Relaxed structures: In0.5Ga0.5Sb/In0.625Al0.375As0.75Sb0.25 on In0.25Al0.75Sb(001)

Each layer is strained to the substrate's lattice, and an alloy is one quasirandom cell.

Bulk In0.625Al0.375As0.75Sb0.25, strained in its (001) plane (6 Al, 12 As, 10 In and 4 Sb atoms), relaxed in r2SCAN+rVV10:
32
Lattice="8.8459 0 0 0 8.8459 0 0 0 11.5909" pbc="T T T"
In 0.035 8.815 0.609
In 8.835 4.46 0.694
In 4.354 8.806 0.762
In 4.441 4.469 0.854
As 2.162 0.003 2.238
As 2.178 4.423 2.179
As 6.671 4.53 2.285
Sb 6.658 8.746 2.347
In 2.196 2.265 3.688
In 2.194 6.584 3.679
In 6.643 2.335 3.784
Al 6.648 6.491 3.783
As 4.502 6.496 5.105
As 8.764 6.489 5.101
As 0.031 2.337 5.214
As 4.389 2.332 5.221
In 0.045 8.805 6.438
Al 0.003 4.449 6.531
In 4.374 8.804 6.507
Al 4.425 4.452 6.565
As 2.182 4.539 7.8
As 6.676 4.429 7.896
As 2.174 8.741 7.975
Sb 6.67 0.01 8.091
Al 2.101 6.582 9.243
In 2.126 2.275 9.266
Al 6.754 2.372 9.36
Al 6.752 6.491 9.35
As 0.033 6.591 10.669
Sb 4.395 6.591 10.658
Sb 4.503 2.254 10.78
As 8.777 2.257 10.782

A superlattice of the two layers (7 Al, 19 As, 12 Ga, 29 In and 29 Sb atoms), relaxed in r2SCAN:
96
Lattice="8.8459 0 0 0 8.8459 0 0 0 36.5407" pbc="T T T"
Ga 4.43 4.447 0.745
Ga 4.465 8.808 0.738
Ga 8.831 4.45 0.782
In 8.796 8.811 0.811
Sb 2.218 4.448 2.208
Sb 6.618 4.486 2.279
Sb 2.33 8.824 2.283
Sb 6.504 8.765 2.415
In 2.265 2.242 3.916
Ga 6.577 6.58 3.902
In 6.585 2.249 3.968
In 2.253 6.606 3.965
Sb 8.723 6.631 5.448
Sb 0.016 2.2 5.569
Sb 4.536 6.531 5.588
Sb 4.41 2.311 5.708
Ga 4.459 4.461 7.229
In 8.81 4.457 7.202
In 4.458 8.807 7.231
In 8.799 8.798 7.215
Sb 2.307 4.529 8.753
Sb 6.538 4.425 8.86
Sb 2.202 8.736 8.87
Sb 6.632 0.004 8.979
In 2.244 2.248 10.394
Ga 6.596 2.251 10.407
Ga 2.246 6.591 10.4
Ga 6.602 6.601 10.401
Sb 8.844 6.528 11.835
Sb 8.742 2.324 11.931
Sb 4.427 6.629 11.947
Sb 4.523 2.213 12.044
Ga 4.462 4.453 13.493
Ga 8.796 4.46 13.48
Ga 4.457 8.813 13.492
In 8.818 8.818 13.451
Sb 2.202 4.417 14.897
Sb 2.297 0.019 15.001
Sb 6.633 4.525 15.055
Sb 6.556 8.741 15.1
In 2.22 6.601 16.624
In 6.623 2.214 16.669
In 2.227 2.259 16.673
Ga 6.618 6.63 16.685
Sb 4.491 6.619 18.248
Sb 8.772 6.643 18.228
Sb 0 2.214 18.352
Sb 4.427 2.232 18.375
In 4.47 4.47 20.023
In 8.798 4.47 19.997
In 0.061 8.811 20.005
In 4.358 8.808 19.986
As 2.211 4.445 21.395
As 2.219 8.832 21.547
As 6.635 4.522 21.561
Sb 6.623 8.755 21.639
In 2.226 2.289 22.935
In 2.224 6.563 22.96
In 6.623 2.339 23.072
Al 6.628 6.489 23.054
As 8.765 6.485 24.343
As 0.043 2.344 24.448
As 4.51 6.49 24.401
As 4.384 2.338 24.511
In 0.047 8.808 25.679
Al 0.004 4.448 25.779
Al 4.426 4.451 25.845
In 4.374 8.805 25.786
As 6.685 4.427 27.149
As 2.177 4.538 27.051
As 2.165 8.741 27.233
Sb 6.682 0.012 27.353
In 2.125 2.279 28.519
Al 2.097 6.578 28.488
Al 6.761 2.38 28.615
Al 6.759 6.483 28.602
As 0.039 6.574 29.916
Sb 4.391 6.579 29.895
Sb 4.506 2.266 30.026
As 8.781 2.274 30.034
In 0.038 8.813 31.406
In 0.004 4.463 31.563
In 4.356 8.802 31.573
In 4.418 4.473 31.705
As 2.155 0.008 33.025
As 2.182 4.415 33.085
As 6.658 4.544 33.124
Sb 6.67 8.735 33.133
In 2.197 6.637 34.51
In 2.199 2.209 34.551
In 6.64 2.316 34.561
Al 6.644 6.515 34.607
As 8.759 6.528 35.927
As 4.504 6.619 35.932
As 4.431 2.21 36.036
As 8.833 2.308 36.031
